Relaxed structures: amorphous SiO2/HfO2 with an oxide layer of 75% Nd and 25% Ta

Each slab has the added oxide between SiO2 below and HfO2 above. Learned potentials melted, quenched and relaxed it. DFT then relaxed only its middle, for up to 12 steps.

A slab (Hf24Nd6O110Si24Ta2), relaxed in r2SCAN:
166
Lattice="10.5 0 0 0 10.5 0 0 0 30" pbc="T T F"
O 9.397 2.346 5.464
O 0.727 4.237 5.498
O 8.346 4.826 5.471
O 1.41 1.772 5.934
Si 9.644 3.925 5.866
O 10.32 10.194 5.955
O 3.377 3.662 6.141
O 6.551 6.678 6.078
Si 10.37 1.303 6.25
Si 1.814 3.294 6.344
O 2.364 9.515 6.459
Si 7.235 5.285 6.588
O 6.019 4.172 6.733
O 4.699 8.564 6.683
Si 0.819 9.331 6.91
O 4.219 6.012 7.003
Si 4.443 4.417 7.125
Si 5.361 7.169 7.07
O 0.429 7.787 7.238
O 9.6 4.135 7.453
Si 3.451 9.07 7.587
O 9.992 1.498 7.832
O 1.483 3.366 7.942
O 7.773 5.666 8.097
O 2.749 7.837 8.425
O 0.869 9.965 8.41
O 4.112 3.984 8.65
Si 0.24 4.218 8.571
Si 1.226 7.245 8.587
O 5.928 7.349 8.598
O 4.053 10.207 8.59
O 0.948 5.666 8.683
O 8.264 8.258 8.829
O 6.643 10.472 8.949
Si 10.428 0.563 9.085
Si 7.434 6.872 9.113
Si 5.172 0.345 9.541
O 4.743 1.867 9.606
Si 7.839 9.596 9.628
O 9.109 0.045 9.815
Si 4.044 3.221 10.05
O 10.402 3.7 10.035
O 0.574 7.741 9.993
O 0.828 1.265 10.222
O 7.776 6.331 10.592
Si 0.928 2.741 10.824
O 2.534 3.107 10.775
O 7.35 9.084 11.088
O 5.217 10.479 11.113
O 4.995 3.882 11.16
O 2.59 8.512 11.379
Si 1.035 8.037 11.516
Si 6.076 9.437 11.995
Si 8.012 6.06 12.218
O 0.327 2.738 12.347
O 0.147 9.083 12.309
O 9.199 4.9 12.442
O 1.175 6.649 12.428
O 4.991 8.323 12.386
Si 5.166 4.658 12.559
O 6.569 5.405 12.623
O 3.82 5.563 12.731
Si 3.463 8.86 12.683
O 8.359 7.335 13.092
O 3.293 10.382 13.107
Si 10.132 3.952 13.364
O 6.677 9.958 13.419
Nd 2.148 1.651 13.696
O 5.086 3.612 13.828
Ta 2.303 6.005 13.815
O 1.147 4.448 13.854
O 3.01 7.903 13.956
Nd 9.398 9.104 14.151
O 0.479 0.577 14.595
O 9.425 3.421 14.682
Si 6.146 9.61 14.941
Si 5.012 4.29 15.338
O 5.732 8.068 15.298
O 4.835 10.467 15.34
O 3.561 5.088 15.382
O 1.53 6.609 15.507
O 6.283 5.224 15.636
O 7.524 9.867 15.733
O 2.403 2 15.945
O 8.852 7.085 15.976
Nd 3.466 8.177 16.267
O 0.267 9.122 16.321
O 4.936 3.074 16.421
Hf 0.667 0.674 16.574
Hf 6.947 6.96 16.58
O 9.183 1.023 16.716
Hf 4.3 1.212 16.848
Hf 0.15 7.203 16.837
Nd 8.848 3.464 16.889
Nd 2.136 4.086 17.262
O 2.704 10.267 17.258
O 0.016 5.222 17.634
O 4.902 6.766 17.614
Hf 7.753 0.015 17.688
O 0.387 2.574 17.707
O 5.77 0.311 17.881
O 2.256 7.23 18.005
O 7.016 8.402 17.999
O 7.169 5.416 18.14
O 7.517 2.092 18.325
O 3.393 1.932 18.587
O 10.286 7.511 18.769
O 0.499 0.342 18.882
O 3.77 4.661 18.889
Ta 5.483 5.588 18.963
Hf 2.471 0.047 19.298
O 4.024 9.228 19.489
O 8.461 9.737 19.578
O 9.111 3.92 19.719
O 1.311 3.952 19.744
Hf 10.423 5.535 19.698
Hf 0.163 2.272 19.786
Hf 2.99 7.506 19.794
Hf 7.407 2.81 20.122
Nd 6.244 9.082 20.084
Hf 3.882 2.969 20.209
O 5.741 4.041 20.191
Hf 10.04 8.689 20.266
O 1.612 8.973 20.263
O 5.155 6.844 20.393
O 1.984 1.545 20.649
O 5.317 1.554 20.62
O 8.884 1.55 20.688
O 1.589 6.402 20.672
O 9.058 6.815 20.7
O 0.039 2.747 22.263
O 3.545 2.743 22.261
O 7.045 2.745 22.262
O 0.037 7.998 22.275
O 3.544 7.995 22.273
O 7.045 7.997 22.274
O 0.046 0.218 22.462
O 3.546 0.216 22.458
O 7.047 0.216 22.462
O 0.047 5.471 22.469
O 3.547 5.469 22.465
O 7.048 5.47 22.466
Hf 1.796 1.332 22.744
Hf 5.298 1.331 22.744
Hf 8.796 1.335 22.747
Hf 1.796 6.584 22.758
Hf 5.298 6.583 22.758
Hf 8.796 6.587 22.761
Hf 3.547 3.994 23.847
Hf 7.048 3.994 23.849
Hf 0.047 3.995 23.85
Hf 3.546 9.25 23.853
Hf 7.046 9.249 23.856
Hf 0.045 9.251 23.857
O 1.796 2.701 24.215
O 5.296 2.7 24.216
O 8.795 2.702 24.222
O 1.794 7.955 24.228
O 5.295 7.954 24.23
O 8.794 7.955 24.236
O 1.8 5.142 24.281
O 5.297 5.141 24.28
O 8.798 5.143 24.282
O 1.798 10.397 24.275
O 5.295 10.396 24.276
O 8.797 10.398 24.278

A slab (Hf24Nd6O110Si24Ta2), relaxed in r2SCAN:
166
Lattice="10.5 0 0 0 10.5 0 0 0 30" pbc="T T F"
O 9.19 0.723 5.427
O 6.332 1.3 5.406
O 3.861 0.31 5.57
O 1.359 10.039 5.653
O 3.289 8.157 5.833
O 3.444 5.372 5.986
Si 7.74 1.018 6.181
Si 2.856 9.693 6.216
Si 10.483 0.13 6.298
Si 4.929 1.329 6.26
O 4.402 2.863 6.34
Si 3.821 6.833 6.612
O 5.456 6.79 6.63
Si 3.469 4.04 6.935
O 7.414 4.981 6.899
O 1.947 3.514 6.985
O 8.003 7.577 6.995
O 7.447 10.14 6.962
O 9.841 3.925 7.133
O 0.426 1.409 7.168
O 7.867 2.301 7.167
O 9.927 9.384 7.171
Si 6.879 6.454 7.324
Si 0.567 2.962 7.56
Si 8.284 3.799 7.595
Si 8.409 9.022 7.6
O 5.157 0.792 7.794
O 3.045 9.826 7.846
O 3.082 6.84 8.091
O 3.98 4.497 8.441
O 5.314 8.679 8.614
Si 4.472 10.071 8.619
O 6.716 6.516 8.943
O 0.556 2.949 9.178
O 8.104 3.951 9.187
O 8.279 9.181 9.193
Si 3.412 5.766 9.274
Si 5.71 7.515 9.728
O 2.225 4.998 10.098
O 4.194 10.484 10.126
Si 1.707 3.427 10.231
O 4.441 6.608 10.22
O 2.879 2.312 10.311
Si 8.176 8.66 10.681
Si 7.803 4 10.834
O 9.305 7.542 10.876
O 6.592 8.178 10.94
Si 3.5 1.036 11.136
O 8.854 2.948 11.449
O 6.331 3.522 11.38
O 8.222 5.387 11.557
O 8.364 9.938 11.629
O 1.012 3.485 11.692
O 2.363 0.189 11.9
O 4.702 1.52 12.079
O 10.371 1.191 12.181
Si 9.175 6.557 12.193
Si 10.165 2.777 12.332
Si 5.47 2.846 12.652
Si 9.424 10.495 12.706
O 0.104 6.159 12.836
O 0.103 9.401 13.036
Si 1.65 10.034 13.204
O 4.334 3.8 13.307
O 5.43 6.526 13.349
O 8.434 7.507 13.292
O 2.466 8.683 13.584
Nd 1.811 4.848 13.695
O 6.514 2.317 13.807
O 10.268 3.425 13.786
Nd 6.283 8.347 13.752
O 8.513 0.469 13.911
O 1.544 0.586 14.382
Si 7.417 1.326 14.826
O 3.124 6.471 14.823
Si 3.08 8.101 14.981
Nd 5.157 5.172 15.072
Nd 10.022 7.517 15.059
O 8.574 5.514 15.283
O 4.477 8.754 15.328
O 6.581 0.162 15.534
O 0.723 5.502 15.634
O 8.337 2.36 15.664
Hf 9.689 3.837 15.774
O 6.608 7.142 15.886
O 1.937 8.173 16.185
Hf 0.918 0.741 16.27
O 9.958 9.69 16.276
O 0.804 2.717 16.351
O 3.309 4.602 16.596
O 2.658 0.341 16.972
Ta 7.677 5.969 17.011
Hf 2.211 6.138 17.037
O 6.358 4.579 17.14
O 9.194 7.428 17.224
Nd 5.98 9.107 17.266
O 9.066 4.532 17.578
O 0.6 0.024 18.248
O 3.546 7.262 18.218
Ta 9.649 9.166 18.167
Hf 2.504 9.28 18.297
O 7.883 9.825 18.33
Nd 2.532 3.174 18.4
O 7.082 6.992 18.527
O 4.478 1.941 18.59
O 1.496 5.343 18.716
O 0.746 8.01 18.744
O 4.385 9.703 18.698
O 7.642 2.109 18.781
O 0.404 2.512 18.97
Hf 5.908 3.304 18.991
Hf 9.158 3.454 19.34
O 4.36 4.633 19.475
O 7.3 4.495 19.854
Hf 4.177 6.471 20.088
O 9.575 10.11 20.072
O 2.366 10.178 20.103
Hf 7.738 0.605 20.221
Hf 4.327 0.68 20.236
Hf 0.601 6.527 20.191
Hf 0.708 0.955 20.258
O 9.66 5.115 20.299
Hf 7.752 6.347 20.347
O 6.057 10.194 20.501
O 2.462 2.142 20.671
O 5.846 2.247 20.746
O 9.365 7.548 20.683
O 9.326 2.066 20.836
O 2.442 7.199 20.77
O 5.895 7.185 20.765
O 0.671 0.955 22.39
O 4.167 0.956 22.391
O 7.67 0.955 22.391
O 0.671 6.206 22.394
O 4.168 6.205 22.395
O 7.667 6.207 22.395
O 0.668 3.477 22.582
O 4.169 3.477 22.587
O 7.669 3.477 22.585
O 0.669 8.727 22.585
O 4.172 8.729 22.584
O 7.668 8.727 22.588
Hf 2.418 2.359 22.875
Hf 5.918 2.36 22.875
Hf 9.419 2.359 22.875
Hf 2.42 7.61 22.878
Hf 5.918 7.608 22.881
Hf 9.419 7.609 22.879
Hf 0.669 4.943 23.973
Hf 4.168 4.943 23.976
Hf 7.669 4.943 23.974
Hf 0.67 10.194 23.971
Hf 4.17 10.194 23.973
Hf 7.67 10.193 23.974
O 2.418 0.983 24.348
O 5.92 0.977 24.343
O 9.419 0.979 24.344
O 9.419 6.23 24.348
O 2.416 3.792 24.402
O 5.92 3.788 24.404
O 9.419 3.79 24.402
O 2.419 6.234 24.351
O 5.916 6.228 24.35
O 2.42 9.043 24.401
O 5.918 9.037 24.409
O 9.42 9.039 24.406

A slab (Hf24Nd6O110Si24Ta2), relaxed in r2SCAN:
166
Lattice="10.5 0 0 0 10.5 0 0 0 29" pbc="T T F"
O 3.067 4.83 5.064
O 4.667 7.1 5.132
O 5.625 4.54 5.184
O 2.52 8.545 5.259
O 5.421 1.825 5.445
O 1.335 2.779 5.474
O 0.708 10.421 5.516
Si 4.436 5.567 5.578
O 0.04 7.7 5.594
O 4.965 9.688 5.577
O 9.241 5.176 5.704
O 7.597 3.036 5.943
Si 4.02 8.399 5.868
O 3.071 0.876 5.965
Si 5.995 3.208 6.049
Si 1.106 8.886 5.976
Si 1.522 1.25 6.079
Si 2.011 4.146 6.106
Si 4.64 0.647 6.21
Si 10.241 6.297 6.372
O 1.077 5.396 6.56
Si 8.636 4.002 6.674
O 4.352 5.691 7.199
O 9.753 3.099 7.415
O 2.792 3.655 7.459
O 3.855 8.33 7.498
O 1.115 1.322 7.624
O 5.402 3.393 7.573
O 1.316 8.785 7.603
O 5.012 0.699 7.795
O 7.817 4.798 7.83
O 9.558 6.74 7.791
Si 4.153 4.334 8.058
Si 10.461 2.067 8.433
Si 2.661 8.774 8.52
Si 8.626 5.834 8.76
Si 4.278 0.691 9.212
O 9.556 1.068 9.248
O 3.126 10.088 9.249
O 3.414 2.044 9.377
O 0.843 2.908 9.571
O 4.217 4.709 9.598
O 7.725 6.994 9.572
O 2.184 7.846 9.769
O 7.956 9.668 9.791
O 9.396 5.033 9.908
Si 2.143 2.226 10.346
Si 8.581 0.537 10.431
O 10.013 8.148 10.377
Si 8.376 8.238 10.445
O 5.219 0.481 10.481
O 7.476 1.716 10.582
Si 1 7.806 10.896
Si 4.158 4.119 11.114
O 1.585 1.047 11.215
O 5.262 2.971 11.342
O 2.626 3.486 11.277
Si 6.069 1.566 11.395
Nd 0.143 4.223 11.549
O 1.089 6.305 11.493
O 9.248 0.154 11.868
O 7.71 8.231 11.926
O 4.355 5.301 12.127
Nd 5.651 7.155 12.218
O 1.369 8.622 12.276
O 6.305 0.98 12.835
O 9.516 2.768 12.918
Nd 0.781 0.192 13.061
Hf 1.79 6.673 13.447
O 1.78 4.749 13.461
O 3.736 7.472 13.469
O 6.798 5.906 13.605
Nd 7.685 9.986 13.714
O 2.872 1.39 13.818
O 10.495 6.684 14.26
O 5.753 8.746 14.291
Si 9.097 2.784 14.456
Nd 3.105 3.611 14.786
O 9.574 9.071 14.85
O 7.998 3.835 15.042
O 8.792 1.315 15.086
O 10.483 3.39 15.145
Si 3.313 0.76 15.249
Ta 4.246 8.096 15.197
O 3.1 9.66 15.208
O 5.226 4.208 15.262
Ta 6.728 5.244 15.286
Si 9.726 7.555 15.354
O 2.49 6.989 15.461
O 4.79 1.154 15.806
O 8.342 6.755 15.812
O 5.442 6.713 16.009
O 2.261 1.626 16.182
Si 0.338 3.959 16.57
O 1.748 4.695 16.564
O 10.489 7.425 16.875
Hf 2.042 6.725 17.365
O 3.806 7.986 17.404
O 9.876 4.889 17.508
Nd 8.713 1.283 17.584
O 0.29 2.693 17.609
O 7.01 5.237 17.622
O 6.864 10.371 17.626
O 0.23 0.086 17.84
Hf 5.222 1.128 17.773
O 3.449 0.013 17.885
Hf 8.702 6.612 17.898
O 3.586 5.532 17.964
O 7.021 7.746 17.967
O 6.603 2.533 18.117
Hf 5.329 6.601 18.108
Hf 1.887 1.35 18.183
O 3.805 2.546 18.337
O 1.722 8.076 18.963
Hf 7.153 4.01 19.294
O 9.064 8.041 19.256
Hf 3.51 9.136 19.288
Hf 7.032 9.248 19.304
Hf 0.085 9.31 19.335
O 8.82 2.826 19.423
Hf 10.471 3.941 19.384
Hf 3.295 4.139 19.371
O 5.171 7.972 19.618
O 8.712 0.002 19.743
O 5.294 0.075 19.729
O 1.664 2.799 19.652
O 5.306 5.047 19.74
O 1.593 5.347 19.685
O 8.732 5.391 19.735
O 1.826 0.023 19.862
O 3.495 4.15 21.442
O 6.995 4.151 21.44
O 10.498 4.152 21.44
O 3.495 9.4 21.44
O 6.997 9.401 21.437
O 10.497 9.402 21.439
O 3.497 1.428 21.634
O 6.996 1.428 21.633
O 10.498 1.429 21.633
O 3.497 6.677 21.637
O 6.998 6.677 21.633
O 10.497 6.678 21.634
Hf 1.746 0.315 21.924
Hf 5.246 0.315 21.922
Hf 8.747 0.316 21.922
Hf 1.746 5.564 21.926
Hf 5.247 5.564 21.925
Hf 8.747 5.565 21.924
Hf 3.497 2.9 23.024
Hf 6.997 2.9 23.023
Hf 10.498 2.9 23.023
Hf 3.498 8.15 23.024
Hf 6.997 8.15 23.021
Hf 10.497 8.152 23.023
O 1.748 1.753 23.448
O 5.247 1.754 23.448
O 8.746 1.753 23.447
O 1.744 4.195 23.4
O 5.246 4.196 23.399
O 8.746 4.194 23.396
O 1.747 7.004 23.449
O 5.248 7.005 23.447
O 8.747 7.003 23.448
O 1.745 9.445 23.397
O 5.247 9.446 23.396
O 8.745 9.444 23.394

A slab (Hf24Nd6O110Si24Ta2), relaxed in r2SCAN:
166
Lattice="10.5 0 0 0 10.5 0 0 0 30" pbc="T T F"
O 4.816 9.271 5.463
O 5.303 1.534 5.589
O 2.946 6.941 5.686
O 7.318 10.379 5.674
O 1.127 8.597 5.777
O 5.71 4.229 5.89
Si 5.718 0.02 6.037
O 1.994 0.681 6.107
O 5.503 6.865 6.171
Si 4.252 7.87 6.179
O 0.053 6.23 6.253
O 3.381 3.003 6.437
O 7.854 5.862 6.389
Si 1.434 7.113 6.372
O 9.991 10.393 6.38
O 0.699 2.908 6.547
Si 5.011 2.874 6.471
Si 1.025 9.971 6.606
Si 8.499 0.38 6.686
O 8.59 2.023 6.664
Si 6.28 5.552 6.678
Si 2.096 2.129 6.863
Si 9.253 5.872 7.221
Si 9.8 2.844 7.394
O 3.852 8.416 7.646
O 5.594 0.103 7.66
O 9.397 4.352 7.76
O 5.571 2.79 8.016
O 1.685 7.072 7.992
O 1.512 9.627 8.136
O 8.112 10.235 8.13
O 6.005 5.307 8.279
O 2.183 1.842 8.467
O 9.069 6.907 8.485
Si 2.499 8.381 8.527
O 10.091 1.973 8.73
Si 6.66 10.375 8.842
Si 5.738 3.947 9.155
O 6.33 8.819 9.164
Si 0.972 1.833 9.589
O 4.352 4.101 10.03
Si 9.266 7.293 9.999
O 2.828 8.258 10.105
O 9.757 8.822 10.109
O 6.618 0.737 10.203
O 6.877 3.743 10.332
O 0.849 0.452 10.45
O 7.766 7.026 10.539
Si 6.49 7.955 10.474
O 1.066 3.075 10.602
O 5.17 7.15 10.784
O 10.226 6.338 10.852
Si 10.263 9.977 11.119
Si 3.659 7.5 11.312
O 8.895 0.339 11.491
O 3.134 5.978 11.544
Si 7.252 0.14 11.586
Si 3.937 4.559 11.555
O 6.83 9.042 11.649
Si 6.977 4.133 11.945
Si 1.237 3.311 12.23
O 8.242 5.151 12.156
O 2.883 3.572 12.313
O 5.417 4.653 12.348
Si 9.751 5.735 12.288
O 0.321 9.27 12.473
O 0.388 4.669 12.675
O 3.769 8.361 12.651
O 6.801 0.57 13.018
O 0.591 2.123 13.058
O 7.29 3.097 13.123
O 9.613 6.983 13.348
Si 10.097 8.517 13.779
Nd 8.968 1.448 13.85
Nd 6.577 8.854 14.061
O 8.824 9.452 14.136
Nd 2.873 8.855 14.713
O 0.628 8.373 14.971
Nd 6.074 3.729 15.202
O 4.991 9.7 15.265
O 3.678 4.37 15.446
O 7.35 1.679 15.539
O 7.065 7.061 15.515
O 2.487 0.238 16.033
O 10.051 1.665 15.954
O 4.005 7.205 15.993
O 1.264 5.799 16.211
O 8.181 4.133 16.369
Ta 3.042 5.622 16.597
Nd 9.413 6.142 16.651
Hf 1.228 1.292 17.04
O 5.288 2.557 16.978
Hf 8.401 2.281 17.052
Hf 5.939 7.148 17.102
Nd 4.802 0.325 17.159
O 5.195 5.285 17.456
O 6.255 9.026 17.859
O 7.533 6.37 18.127
O 2.814 2.072 18.181
O 0.525 10.394 18.261
O 7.336 1.099 18.433
O 10.118 2.312 18.405
O 2.918 4.758 18.416
O 2.795 7.339 18.389
Hf 4.622 3.558 18.531
O 10.424 7.902 18.485
O 10.163 5.249 18.658
O 3.138 9.985 18.785
Ta 1.6 8.716 19.006
O 6.663 3.651 19.28
O 5.487 7.251 19.702
Hf 6.698 8.878 19.808
Hf 10.306 3.668 19.924
Hf 6.8 5.673 19.894
Hf 10.075 0.726 20
Hf 2.924 1.094 20.019
O 4.731 2.058 19.967
Hf 3.035 6.052 20.016
Hf 9.967 6.691 20.119
Hf 6.849 1.785 20.193
O 1.174 2.11 20.377
O 4.753 4.903 20.448
O 8.157 7.453 20.355
O 8.804 2.305 20.532
O 1.466 7.505 20.51
O 5.343 10.101 20.54
O 8.397 10.138 20.504
O 1.399 4.89 20.598
O 8.69 4.931 20.608
O 1.332 10.055 20.564
O 6.717 0.85 22.183
O 10.222 0.848 22.188
O 3.222 0.853 22.182
O 3.224 6.103 22.19
O 6.719 6.099 22.192
O 10.219 6.099 22.192
O 3.216 3.576 22.384
O 6.718 3.575 22.384
O 10.222 3.572 22.383
O 3.218 8.827 22.387
O 6.72 8.822 22.382
O 10.219 8.823 22.379
Hf 1.469 4.688 22.677
Hf 4.968 4.689 22.677
Hf 8.471 4.689 22.675
Hf 1.468 9.939 22.669
Hf 4.97 9.937 22.67
Hf 8.469 9.938 22.669
Hf 3.219 2.1 23.769
Hf 6.717 2.102 23.767
Hf 10.219 2.103 23.77
Hf 3.219 7.353 23.774
Hf 6.72 7.351 23.774
Hf 10.219 7.355 23.771
O 1.477 0.807 24.142
O 4.971 0.807 24.142
O 8.462 0.81 24.139
O 1.475 6.059 24.146
O 8.471 6.059 24.148
O 1.467 3.247 24.202
O 4.965 3.247 24.198
O 8.471 3.249 24.195
O 4.969 6.056 24.152
O 1.465 8.5 24.196
O 4.97 8.497 24.195
O 8.47 8.5 24.195

A slab (Hf24Nd6O110Si24Ta2), relaxed in r2SCAN:
166
Lattice="10.5 0 0 0 10.5 0 0 0 29" pbc="T T F"
O 3.835 1.949 5.016
O 5.42 7.312 5.014
O 4.566 9.791 5.098
O 7.179 9.641 5.176
O 4.214 4.76 5.263
O 2.009 0.063 5.449
O 0.617 8.298 5.506
O 9.753 10.49 5.508
O 0.619 5.64 5.642
O 2.869 7.014 5.553
Si 5.799 8.831 5.581
Si 3.579 0.453 5.659
Si 4.319 6.324 5.758
O 7.817 1.751 5.865
Si 3.627 3.347 5.862
Si 8.202 0.136 5.988
O 2.006 3.444 6.039
Si 0.658 9.84 6.004
O 9.778 3.491 6.15
Si 1.352 7.005 6.102
Si 0.667 4.243 6.472
Si 8.435 2.931 6.85
O 3.978 0.544 7.237
O 5.976 8.555 7.174
O 4.425 3.103 7.257
O 7.401 4.099 7.373
O 4.625 6.351 7.361
O 0.725 9.852 7.613
O 8.092 10.269 7.582
O 1.272 7.04 7.735
Si 4.677 1.736 8.096
O 0.771 4.534 8.07
O 8.822 2.155 8.216
Si 5.634 7.336 8.187
O 6.238 1.427 8.42
Si 7.788 0.97 8.631
O 6.863 6.361 8.636
Si 7.096 4.756 8.831
Si 0.983 5.968 8.904
Si 0.95 10.022 9.17
O 4.886 8.048 9.421
O 3.874 1.788 9.476
O 2.534 10.025 9.506
O 5.902 4.004 9.619
O 10.049 6.406 9.553
O 8.343 4.513 9.815
O 0.385 0.894 9.879
O 2.158 6.103 10.019
O 0.285 8.813 9.996
O 7.846 0.219 10.084
Si 3.304 0.627 10.403
Si 9.438 5.363 10.615
Si 4.797 8.595 10.929
O 0.188 4.482 11.059
O 4.388 5.357 11.109
Si 5.377 4.099 11.171
O 4.429 10.21 11.161
Si 3.034 6.166 11.397
O 6.343 8.701 11.43
Si 7.55 9.817 11.419
Si 0.747 1.093 11.474
O 2.367 1.296 11.537
Si 10.441 8.793 11.57
O 3.658 7.704 11.68
O 4.757 2.77 11.754
O 8.812 8.86 11.79
O 8.709 5.967 11.989
O 6.572 4.489 12.218
O 0.454 10.19 12.243
O 10.417 2.153 12.29
O 0.433 7.595 12.46
O 7.328 0.376 12.611
O 2.31 5.524 12.708
Hf 0.554 4.184 12.971
Si 7.891 4.93 13.004
Nd 5.258 1.261 13.265
O 8.975 3.782 13.333
Nd 8.887 1.472 13.997
O 1.706 2.86 13.978
Nd 9.449 7.468 14.156
O 0.208 5.501 14.418
O 7.53 5.691 14.391
O 6.758 2.42 14.459
O 5.297 10.037 14.982
Nd 2.277 6.268 15.102
O 9.267 9.818 15.081
O 4.003 1.941 15.344
O 4.641 6.62 15.343
O 0.87 8.082 15.406
Nd 6.132 4.222 15.643
Ta 2 2.244 15.684
O 0.199 1.48 15.835
O 2.373 0.213 15.852
O 2.631 4.083 16.07
Hf 0.443 9.784 16.231
Ta 4.327 0.217 16.301
O 7.788 2.935 17.005
Hf 5.251 7.344 17.017
O 6.909 8.512 17.209
O 4.023 8.999 17.231
O 5.501 1.157 17.506
Nd 7.843 0.465 17.626
O 4.656 5.293 17.57
O 6.981 5.811 17.671
O 9.448 9.172 17.733
O 2.018 2.365 17.804
O 1.835 5.859 17.883
O 9.53 5.904 17.87
O 1.534 9.282 18.029
Hf 2.98 4.245 18.097
Hf 8.375 4.245 18.293
Hf 8.291 7.466 18.327
O 9.838 0.864 18.936
O 4.565 7.316 19.072
Hf 3.278 8.902 19.192
O 10.013 3.821 19.273
Hf 0.757 2.174 19.433
O 4.565 3.601 19.367
Hf 5.68 5.545 19.445
Hf 0.541 5.898 19.372
Hf 0.173 9.459 19.463
O 4.138 0.148 19.611
Hf 5.293 1.667 19.565
O 7.052 0.734 19.746
O 9.83 7.587 19.715
O 7.144 4.093 19.839
O 1.885 4.063 19.889
O 7.129 7.109 19.884
O 1.637 0.388 20.007
O 1.882 7.58 19.971
O 5.831 9.194 21.548
O 0.584 2.19 21.557
O 5.83 2.206 21.555
O 0.588 5.693 21.558
O 5.833 5.696 21.556
O 0.581 9.199 21.551
O 8.363 5.694 21.745
O 3.108 9.199 21.743
O 3.108 2.2 21.755
O 8.358 2.2 21.75
O 3.111 5.697 21.751
O 8.355 9.195 21.755
Hf 1.993 0.448 22.037
Hf 7.246 0.448 22.037
Hf 1.996 3.948 22.043
Hf 7.242 3.948 22.04
Hf 1.996 7.448 22.035
Hf 7.245 7.443 22.037
Hf 4.579 2.199 23.141
Hf 9.829 2.195 23.139
Hf 4.581 5.698 23.141
Hf 9.829 5.694 23.138
Hf 4.579 9.197 23.131
Hf 9.832 9.195 23.136
O 0.623 0.443 23.511
O 5.872 0.449 23.504
O 0.622 3.943 23.513
O 5.873 3.951 23.515
O 5.873 7.448 23.508
O 0.623 7.45 23.505
O 3.432 0.446 23.562
O 8.683 0.448 23.564
O 8.681 3.948 23.567
O 3.432 3.951 23.572
O 8.682 7.441 23.564
O 3.432 7.452 23.562
